Relaxed structures from a DFT study of the etch step CH2F2(g) → CH2F (on 1 O and 1 Zn) + F (on 1 Zn) (CH2F2 breaking its C-F bond) on bare wurtzite ZnO(10-10)

They can include metastable forms, forms that only their symmetry keeps from distorting, and reference structures, such as a clean host or a free molecule. Many lattices were held, and may come from another functional. Learned potentials proposed many of the starting structures, and made any amorphous part.

A slab (1 C, 2 F, 2 H, 64 O and 64 Zn atoms), relaxed in r2SCAN+rVV10 with the first 64 atoms held:
133
Lattice="12.9027 0 0 0 10.3924 0 0 0 25" pbc="T T F"
O 1.611 1.972 6
O 4.837 1.972 6
O 8.062 1.972 6
O 11.288 1.972 6
O 1.611 7.168 6
O 4.837 7.168 6
O 8.062 7.168 6
O 11.288 7.168 6
Zn 1.607 0.163 6.344
Zn 4.833 0.163 6.344
Zn 8.059 0.163 6.344
Zn 11.284 0.163 6.344
Zn 1.607 5.359 6.344
Zn 4.833 5.359 6.344
Zn 8.059 5.359 6.344
Zn 11.284 5.359 6.344
Zn 3.224 2.578 6.815
Zn 6.45 2.578 6.815
Zn 9.675 2.578 6.815
Zn 12.901 2.578 6.815
Zn 3.224 7.774 6.815
Zn 6.45 7.774 6.815
Zn 9.675 7.774 6.815
Zn 12.901 7.774 6.815
O 3.22 4.541 6.964
O 6.446 4.541 6.964
O 9.671 4.541 6.964
O 12.897 4.541 6.964
O 3.22 9.737 6.964
O 6.446 9.737 6.964
O 9.671 9.737 6.964
O 12.897 9.737 6.964
O 0.003 1.941 8.765
O 3.228 1.941 8.765
O 6.454 1.941 8.765
O 9.68 1.941 8.765
O 0.003 7.137 8.765
O 3.228 7.137 8.765
O 6.454 7.137 8.765
O 9.68 7.137 8.765
Zn -0.001 5.179 8.878
Zn 3.225 5.179 8.878
Zn 6.45 5.179 8.878
Zn 9.676 5.179 8.878
Zn -0.001 10.376 8.878
Zn 3.225 10.376 8.878
Zn 6.45 10.376 8.878
Zn 9.676 10.376 8.878
Zn 1.616 2.556 9.675
Zn 4.841 2.556 9.675
Zn 8.067 2.556 9.675
Zn 11.293 2.556 9.675
Zn 1.616 7.752 9.675
Zn 4.841 7.752 9.675
Zn 8.067 7.752 9.675
Zn 11.293 7.752 9.675
O 1.612 4.53 9.758
O 4.838 4.53 9.758
O 8.064 4.53 9.758
O 11.289 4.53 9.758
O 1.612 9.726 9.758
O 4.838 9.726 9.758
O 8.064 9.726 9.758
O 11.289 9.726 9.758
O 1.628 1.932 11.562
O 4.842 1.936 11.568
O 8.081 1.931 11.563
O 11.315 1.939 11.566
Zn 1.636 5.148 11.645
Zn 4.859 5.147 11.646
Zn 11.306 5.148 11.644
Zn 8.084 5.152 11.645
O 1.635 7.127 11.56
O 4.862 7.126 11.559
O 8.087 7.13 11.562
O 11.304 7.126 11.558
Zn 8.087 10.346 11.65
Zn 1.639 10.352 11.641
Zn 4.856 10.353 11.648
Zn 11.305 10.358 11.64
Zn 6.463 2.575 12.446
Zn 9.696 2.578 12.446
Zn 0.018 7.766 12.435
Zn 3.251 7.775 12.439
Zn 6.473 7.777 12.443
Zn 9.699 7.78 12.447
Zn 0.03 2.583 12.47
Zn 3.227 2.577 12.477
O 0.018 9.729 12.547
O 0.017 4.544 12.556
O 3.246 4.538 12.558
O 6.472 4.536 12.56
O 9.694 4.539 12.564
O 3.243 9.735 12.57
O 6.469 9.737 12.566
O 9.702 9.74 12.576
O 0.02 1.94 14.372
O 3.223 1.944 14.385
O 6.468 1.941 14.364
O 9.698 1.942 14.365
O 0.015 7.141 14.352
O 3.256 7.129 14.351
O 6.476 7.137 14.358
O 9.707 7.148 14.365
Zn 0.027 5.169 14.503
Zn 3.242 5.155 14.51
Zn 6.47 5.17 14.511
Zn 9.7 5.179 14.513
Zn 0.028 10.368 14.463
Zn 3.241 10.375 14.522
Zn 6.473 10.368 14.522
Zn 9.712 10.372 14.534
Zn 4.847 2.752 14.987
Zn 8.082 2.765 14.978
Zn 11.312 2.772 14.974
Zn 1.642 7.938 14.959
Zn 4.863 7.957 14.976
Zn 8.086 7.957 14.981
Zn 11.316 7.97 14.988
Zn 1.618 2.732 15.137
O 1.63 4.58 15.334
O 4.861 4.565 15.334
O 8.087 4.575 15.334
O 11.313 4.579 15.334
O 1.622 9.748 15.342
O 4.855 9.765 15.344
O 8.091 9.767 15.342
O 11.337 9.781 15.368
H 12.837 0.511 17.105
F 1.468 1.846 17.172
C 0.78 0.762 17.75
H 1.504 10.351 17.869
F 0.342 1.195 18.949

A slab (1 C, 2 F, 2 H, 64 O and 64 Zn atoms), relaxed in r2SCAN+rVV10 with the first 64 atoms held:
133
Lattice="12.9027 0 0 0 10.3924 0 0 0 25" pbc="T T F"
O 1.611 1.972 6
O 4.837 1.972 6
O 8.062 1.972 6
O 11.288 1.972 6
O 1.611 7.168 6
O 4.837 7.168 6
O 8.062 7.168 6
O 11.288 7.168 6
Zn 1.607 0.163 6.344
Zn 4.833 0.163 6.344
Zn 8.059 0.163 6.344
Zn 11.284 0.163 6.344
Zn 1.607 5.359 6.344
Zn 4.833 5.359 6.344
Zn 8.059 5.359 6.344
Zn 11.284 5.359 6.344
Zn 3.224 2.578 6.815
Zn 6.45 2.578 6.815
Zn 9.675 2.578 6.815
Zn 12.901 2.578 6.815
Zn 3.224 7.774 6.815
Zn 6.45 7.774 6.815
Zn 9.675 7.774 6.815
Zn 12.901 7.774 6.815
O 3.22 4.541 6.964
O 6.446 4.541 6.964
O 9.671 4.541 6.964
O 12.897 4.541 6.964
O 3.22 9.737 6.964
O 6.446 9.737 6.964
O 9.671 9.737 6.964
O 12.897 9.737 6.964
O 0.003 1.941 8.765
O 3.228 1.941 8.765
O 6.454 1.941 8.765
O 9.68 1.941 8.765
O 0.003 7.137 8.765
O 3.228 7.137 8.765
O 6.454 7.137 8.765
O 9.68 7.137 8.765
Zn -0.001 5.179 8.878
Zn 3.225 5.179 8.878
Zn 6.45 5.179 8.878
Zn 9.676 5.179 8.878
Zn -0.001 10.376 8.878
Zn 3.225 10.376 8.878
Zn 6.45 10.376 8.878
Zn 9.676 10.376 8.878
Zn 1.616 2.556 9.675
Zn 4.841 2.556 9.675
Zn 8.067 2.556 9.675
Zn 11.293 2.556 9.675
Zn 1.616 7.752 9.675
Zn 4.841 7.752 9.675
Zn 8.067 7.752 9.675
Zn 11.293 7.752 9.675
O 1.612 4.53 9.758
O 4.838 4.53 9.758
O 8.064 4.53 9.758
O 11.289 4.53 9.758
O 1.612 9.726 9.758
O 4.838 9.726 9.758
O 8.064 9.726 9.758
O 11.289 9.726 9.758
O 1.616 1.921 11.54
O 4.838 1.93 11.567
O 8.072 1.939 11.57
O 11.302 1.93 11.567
Zn 1.617 5.179 11.622
Zn 4.869 5.18 11.622
Zn 11.267 5.18 11.622
O 8.072 7.132 11.573
O 1.618 7.152 11.568
O 4.829 7.156 11.573
O 11.311 7.155 11.572
Zn 4.852 10.348 11.645
Zn 11.298 10.348 11.644
Zn 1.623 10.351 11.628
Zn 8.072 5.15 11.651
Zn 8.076 10.351 11.654
Zn 0.029 2.564 12.468
Zn 3.204 2.562 12.465
Zn 6.448 2.58 12.457
Zn 9.694 2.58 12.462
O 3.24 4.528 12.477
O 12.896 4.529 12.478
Zn 0.028 7.788 12.502
Zn 3.207 7.789 12.502
Zn 6.454 7.773 12.463
Zn 9.69 7.774 12.467
O 6.455 4.546 12.57
O 9.685 4.546 12.575
O 6.458 9.737 12.578
O 9.691 9.737 12.579
O 0.021 9.757 12.588
O 3.222 9.758 12.588
O 6.467 1.928 14.372
O 9.679 1.927 14.375
O 0.083 2.025 14.373
O 3.159 2.024 14.369
Zn 3.361 5.074 14.364
Zn 12.772 5.074 14.366
O 3.279 7.09 14.357
O 6.433 7.149 14.387
O 9.705 7.149 14.39
O 12.855 7.09 14.357
Zn 3.258 0.075 14.458
Zn 12.881 0.076 14.455
Zn 6.452 5.175 14.53
Zn 9.688 5.177 14.536
Zn 6.462 10.356 14.535
Zn 9.681 10.356 14.537
Zn 4.83 2.685 15.017
Zn 11.316 2.683 15.025
Zn 8.074 2.767 14.995
Zn 8.068 7.927 15.002
Zn 4.814 7.991 15.008
Zn 11.323 7.994 15.011
O 1.616 4.84 15.234
O 8.069 4.578 15.343
Zn 1.616 6.923 15.321
O 1.618 9.712 15.348
Zn 1.625 2.878 15.434
O 4.865 4.509 15.354
O 11.273 4.507 15.361
O 8.071 9.742 15.354
O 4.806 9.807 15.355
O 11.337 9.809 15.359
C 1.617 9.587 16.667
F 1.631 1.827 16.941
F 1.61 8.022 16.967
H 0.698 9.872 17.176
H 2.537 9.865 17.177

A slab (1 C, 2 F, 2 H, 64 O and 64 Zn atoms), relaxed in r2SCAN+rVV10 with the first 64 atoms held:
133
Lattice="12.9027 0 0 0 10.3924 0 0 0 25" pbc="T T F"
O 1.611 1.972 6
O 4.837 1.972 6
O 8.062 1.972 6
O 11.288 1.972 6
O 1.611 7.168 6
O 4.837 7.168 6
O 8.062 7.168 6
O 11.288 7.168 6
Zn 1.607 0.163 6.344
Zn 4.833 0.163 6.344
Zn 8.059 0.163 6.344
Zn 11.284 0.163 6.344
Zn 1.607 5.359 6.344
Zn 4.833 5.359 6.344
Zn 8.059 5.359 6.344
Zn 11.284 5.359 6.344
Zn 3.224 2.578 6.815
Zn 6.45 2.578 6.815
Zn 9.675 2.578 6.815
Zn 12.901 2.578 6.815
Zn 3.224 7.774 6.815
Zn 6.45 7.774 6.815
Zn 9.675 7.774 6.815
Zn 12.901 7.774 6.815
O 3.22 4.541 6.964
O 6.446 4.541 6.964
O 9.671 4.541 6.964
O 12.897 4.541 6.964
O 3.22 9.737 6.964
O 6.446 9.737 6.964
O 9.671 9.737 6.964
O 12.897 9.737 6.964
O 0.003 1.941 8.765
O 3.228 1.941 8.765
O 6.454 1.941 8.765
O 9.68 1.941 8.765
O 0.003 7.137 8.765
O 3.228 7.137 8.765
O 6.454 7.137 8.765
O 9.68 7.137 8.765
Zn -0.001 5.179 8.878
Zn 3.225 5.179 8.878
Zn 6.45 5.179 8.878
Zn 9.676 5.179 8.878
Zn -0.001 10.376 8.878
Zn 3.225 10.376 8.878
Zn 6.45 10.376 8.878
Zn 9.676 10.376 8.878
Zn 1.616 2.556 9.675
Zn 4.841 2.556 9.675
Zn 8.067 2.556 9.675
Zn 11.293 2.556 9.675
Zn 1.616 7.752 9.675
Zn 4.841 7.752 9.675
Zn 8.067 7.752 9.675
Zn 11.293 7.752 9.675
O 1.612 4.53 9.758
O 4.838 4.53 9.758
O 8.064 4.53 9.758
O 11.289 4.53 9.758
O 1.612 9.726 9.758
O 4.838 9.726 9.758
O 8.064 9.726 9.758
O 11.289 9.726 9.758
O 1.618 1.935 11.562
O 4.836 1.935 11.568
O 8.082 1.935 11.568
O 11.3 1.936 11.563
Zn 1.626 5.146 11.645
Zn 4.846 5.149 11.645
Zn 8.073 5.149 11.645
Zn 11.29 5.146 11.645
O 1.627 7.124 11.557
O 4.846 7.128 11.561
O 8.071 7.128 11.561
O 11.288 7.124 11.558
Zn 1.629 10.356 11.636
Zn 4.837 10.351 11.649
Zn 8.073 10.351 11.649
Zn 11.283 10.357 11.637
Zn 6.459 2.575 12.444
Zn 0.006 7.755 12.431
Zn 3.234 7.776 12.445
Zn 6.459 7.777 12.442
Zn 9.682 7.776 12.447
Zn 0.008 2.588 12.464
Zn 3.219 2.576 12.473
Zn 9.698 2.575 12.474
O 0.004 9.72 12.525
O 0.006 4.548 12.553
O 3.236 4.538 12.564
O 6.459 4.537 12.56
O 9.68 4.537 12.565
O 3.226 9.737 12.577
O 6.456 9.738 12.564
O 9.686 9.738 12.579
O 0.009 7.135 14.347
O 0.008 1.936 14.352
O 3.218 1.944 14.387
O 6.46 1.942 14.364
O 9.703 1.942 14.388
O 3.232 7.137 14.36
O 6.46 7.138 14.357
O 9.684 7.137 14.361
Zn 0.005 10.366 14.421
Zn 0.008 5.16 14.505
Zn 3.226 5.165 14.513
Zn 6.46 5.17 14.509
Zn 9.69 5.164 14.515
Zn 3.215 10.374 14.534
Zn 6.458 10.369 14.518
Zn 9.702 10.372 14.537
Zn 4.842 2.762 14.979
Zn 8.08 2.758 14.982
Zn 1.619 7.956 14.969
Zn 4.847 7.958 14.972
Zn 8.072 7.96 14.975
Zn 11.301 7.95 14.97
Zn 1.603 2.739 15.082
Zn 11.317 2.742 15.081
O 1.618 4.576 15.338
O 4.846 4.573 15.336
O 8.071 4.569 15.338
O 11.3 4.579 15.339
O 4.838 9.766 15.341
O 8.077 9.768 15.343
O 1.586 9.766 15.352
O 11.331 9.76 15.352
H 0.012 0.273 16.956
F 1.115 1.941 17.239
F 11.803 1.935 17.242
C 0.01 1.18 17.561
H 0.012 1.034 18.641

A slab (1 C, 2 F, 2 H, 64 O and 64 Zn atoms), relaxed in r2SCAN+rVV10 with the first 64 atoms held:
133
Lattice="12.9027 0 0 0 10.3924 0 0 0 25" pbc="T T F"
O 1.611 1.972 6
O 4.837 1.972 6
O 8.062 1.972 6
O 11.288 1.972 6
O 1.611 7.168 6
O 4.837 7.168 6
O 8.062 7.168 6
O 11.288 7.168 6
Zn 1.607 0.163 6.344
Zn 4.833 0.163 6.344
Zn 8.059 0.163 6.344
Zn 11.284 0.163 6.344
Zn 1.607 5.359 6.344
Zn 4.833 5.359 6.344
Zn 8.059 5.359 6.344
Zn 11.284 5.359 6.344
Zn 3.224 2.578 6.815
Zn 6.45 2.578 6.815
Zn 9.675 2.578 6.815
Zn 12.901 2.578 6.815
Zn 3.224 7.774 6.815
Zn 6.45 7.774 6.815
Zn 9.675 7.774 6.815
Zn 12.901 7.774 6.815
O 3.22 4.541 6.964
O 6.446 4.541 6.964
O 9.671 4.541 6.964
O 12.897 4.541 6.964
O 3.22 9.737 6.964
O 6.446 9.737 6.964
O 9.671 9.737 6.964
O 12.897 9.737 6.964
O 0.003 1.941 8.765
O 3.228 1.941 8.765
O 6.454 1.941 8.765
O 9.68 1.941 8.765
O 0.003 7.137 8.765
O 3.228 7.137 8.765
O 6.454 7.137 8.765
O 9.68 7.137 8.765
Zn -0.001 5.179 8.878
Zn 3.225 5.179 8.878
Zn 6.45 5.179 8.878
Zn 9.676 5.179 8.878
Zn -0.001 10.376 8.878
Zn 3.225 10.376 8.878
Zn 6.45 10.376 8.878
Zn 9.676 10.376 8.878
Zn 1.616 2.556 9.675
Zn 4.841 2.556 9.675
Zn 8.067 2.556 9.675
Zn 11.293 2.556 9.675
Zn 1.616 7.752 9.675
Zn 4.841 7.752 9.675
Zn 8.067 7.752 9.675
Zn 11.293 7.752 9.675
O 1.612 4.53 9.758
O 4.838 4.53 9.758
O 8.064 4.53 9.758
O 11.289 4.53 9.758
O 1.612 9.726 9.758
O 4.838 9.726 9.758
O 8.064 9.726 9.758
O 11.289 9.726 9.758
O 1.624 1.93 11.558
O 4.85 1.93 11.558
O 8.07 1.933 11.564
O 11.305 1.933 11.564
Zn 8.073 5.145 11.649
Zn 11.303 5.145 11.649
Zn 1.616 5.151 11.642
Zn 4.856 5.151 11.642
O 1.621 7.127 11.56
O 4.851 7.127 11.56
O 8.074 7.123 11.561
O 11.3 7.123 11.561
Zn 1.625 10.348 11.647
Zn 4.847 10.347 11.647
Zn 8.071 10.348 11.646
Zn 11.303 10.348 11.646
Zn 9.688 2.573 12.444
Zn 0.009 7.772 12.446
Zn 3.236 7.777 12.439
Zn 6.463 7.772 12.446
Zn 9.688 7.772 12.443
Zn 0.019 2.576 12.455
Zn 3.238 2.575 12.452
Zn 6.454 2.575 12.457
O 3.236 4.539 12.544
O 0.011 4.537 12.574
O 6.46 4.537 12.572
O 9.687 4.534 12.567
O 0.01 9.732 12.566
O 3.235 9.735 12.568
O 6.46 9.732 12.566
O 9.686 9.733 12.561
O 3.24 1.955 14.347
O 0.012 1.939 14.368
O 6.466 1.94 14.37
O 9.693 1.937 14.362
O 0.018 7.129 14.361
O 3.238 7.129 14.35
O 6.46 7.129 14.361
O 9.69 7.133 14.358
Zn 0.03 5.163 14.529
Zn 3.238 5.158 14.473
Zn 6.445 5.161 14.527
Zn 9.688 5.168 14.518
Zn 0.011 10.366 14.519
Zn 3.238 10.389 14.522
Zn 6.463 10.367 14.519
Zn 9.69 10.363 14.513
Zn 1.621 2.733 15.04
Zn 4.858 2.732 15.046
Zn 8.082 2.76 14.979
Zn 11.304 2.763 14.979
Zn 11.307 7.95 14.975
Zn 1.632 7.961 14.967
Zn 4.846 7.959 14.967
Zn 8.074 7.951 14.974
O 8.071 4.569 15.343
O 11.306 4.572 15.346
O 1.627 9.765 15.34
O 4.848 9.764 15.341
O 8.077 9.759 15.339
O 11.3 9.757 15.341
O 1.645 4.568 15.359
O 4.83 4.568 15.359
H 3.227 3.87 17.239
F 2.122 2.185 17.269
F 4.331 2.183 17.271
C 3.227 2.883 17.708
H 3.226 2.867 18.797

A slab (1 C, 2 F, 2 H, 64 O and 64 Zn atoms), relaxed in r2SCAN+rVV10 with the first 64 atoms held:
133
Lattice="12.9027 0 0 0 10.3924 0 0 0 25" pbc="T T F"
O 1.611 1.972 6
O 4.837 1.972 6
O 8.062 1.972 6
O 11.288 1.972 6
O 1.611 7.168 6
O 4.837 7.168 6
O 8.062 7.168 6
O 11.288 7.168 6
Zn 1.607 0.163 6.344
Zn 4.833 0.163 6.344
Zn 8.059 0.163 6.344
Zn 11.284 0.163 6.344
Zn 1.607 5.359 6.344
Zn 4.833 5.359 6.344
Zn 8.059 5.359 6.344
Zn 11.284 5.359 6.344
Zn 3.224 2.578 6.815
Zn 6.45 2.578 6.815
Zn 9.675 2.578 6.815
Zn 12.901 2.578 6.815
Zn 3.224 7.774 6.815
Zn 6.45 7.774 6.815
Zn 9.675 7.774 6.815
Zn 12.901 7.774 6.815
O 3.22 4.541 6.964
O 6.446 4.541 6.964
O 9.671 4.541 6.964
O 12.897 4.541 6.964
O 3.22 9.737 6.964
O 6.446 9.737 6.964
O 9.671 9.737 6.964
O 12.897 9.737 6.964
O 0.003 1.941 8.765
O 3.228 1.941 8.765
O 6.454 1.941 8.765
O 9.68 1.941 8.765
O 0.003 7.137 8.765
O 3.228 7.137 8.765
O 6.454 7.137 8.765
O 9.68 7.137 8.765
Zn -0.001 5.179 8.878
Zn 3.225 5.179 8.878
Zn 6.45 5.179 8.878
Zn 9.676 5.179 8.878
Zn -0.001 10.376 8.878
Zn 3.225 10.376 8.878
Zn 6.45 10.376 8.878
Zn 9.676 10.376 8.878
Zn 1.616 2.556 9.675
Zn 4.841 2.556 9.675
Zn 8.067 2.556 9.675
Zn 11.293 2.556 9.675
Zn 1.616 7.752 9.675
Zn 4.841 7.752 9.675
Zn 8.067 7.752 9.675
Zn 11.293 7.752 9.675
O 1.612 4.53 9.758
O 4.838 4.53 9.758
O 8.064 4.53 9.758
O 11.289 4.53 9.758
O 1.612 9.726 9.758
O 4.838 9.726 9.758
O 8.064 9.726 9.758
O 11.289 9.726 9.758
O 1.623 1.931 11.561
O 4.841 1.939 11.566
O 8.076 1.93 11.563
O 11.313 1.936 11.567
Zn 1.62 5.149 11.645
Zn 4.853 5.148 11.644
Zn 11.298 5.148 11.645
Zn 8.075 5.152 11.645
O 1.617 7.128 11.56
O 4.852 7.126 11.559
O 8.07 7.13 11.563
O 11.294 7.126 11.56
Zn 8.069 10.346 11.65
Zn 1.612 10.352 11.639
Zn 4.851 10.358 11.64
Zn 11.3 10.353 11.647
Zn 6.462 2.578 12.446
Zn 9.694 2.574 12.447
Zn 0.003 7.773 12.442
Zn 3.236 7.764 12.436
Zn 6.459 7.777 12.449
Zn 9.684 7.777 12.446
Zn 0.026 2.579 12.477
Zn 3.222 2.586 12.464
O 3.232 9.728 12.544
O 0.007 4.54 12.558
O 3.236 4.546 12.557
O 6.463 4.539 12.564
O 9.684 4.535 12.561
O 0.009 9.734 12.57
O 6.452 9.738 12.573
O 9.686 9.738 12.567
O 0.032 1.944 14.383
O 3.237 1.941 14.366
O 6.466 1.941 14.364
O 9.697 1.94 14.366
O 0.005 7.131 14.355
O 3.242 7.141 14.354
O 6.455 7.147 14.368
O 9.683 7.137 14.36
Zn 0.017 5.158 14.508
Zn 3.229 5.167 14.509
Zn 6.462 5.178 14.513
Zn 9.689 5.17 14.51
Zn 0.013 10.374 14.518
Zn 3.228 10.369 14.459
Zn 6.447 10.37 14.529
Zn 9.689 10.368 14.524
Zn 4.85 2.769 14.97
Zn 8.082 2.762 14.98
Zn 11.316 2.758 14.989
Zn 1.619 7.944 14.962
Zn 4.844 7.97 14.987
Zn 8.075 7.959 14.984
Zn 11.299 7.952 14.98
Zn 1.64 2.73 15.131
O 1.624 4.577 15.334
O 4.848 4.576 15.332
O 8.074 4.572 15.335
O 11.3 4.57 15.335
O 1.633 9.753 15.343
O 8.068 9.769 15.341
O 11.305 9.761 15.347
O 4.821 9.782 15.363
H 3.29 0.494 17.137
F 1.801 1.877 17.173
C 2.439 0.77 17.763
H 1.686 10.382 17.863
F 2.863 1.188 18.973
